Relaxed crystal structures

CrB (Pnma), relaxed in PBE:
{"group": "Pnma", "cell": {"a": 5.503, "b": 2.913, "c": 4.184}, "sites": [["Cr", "4c", 0.1773, 0.25, 0.1175], ["B", "4c", 0.0348, 0.25, 0.6106]]}
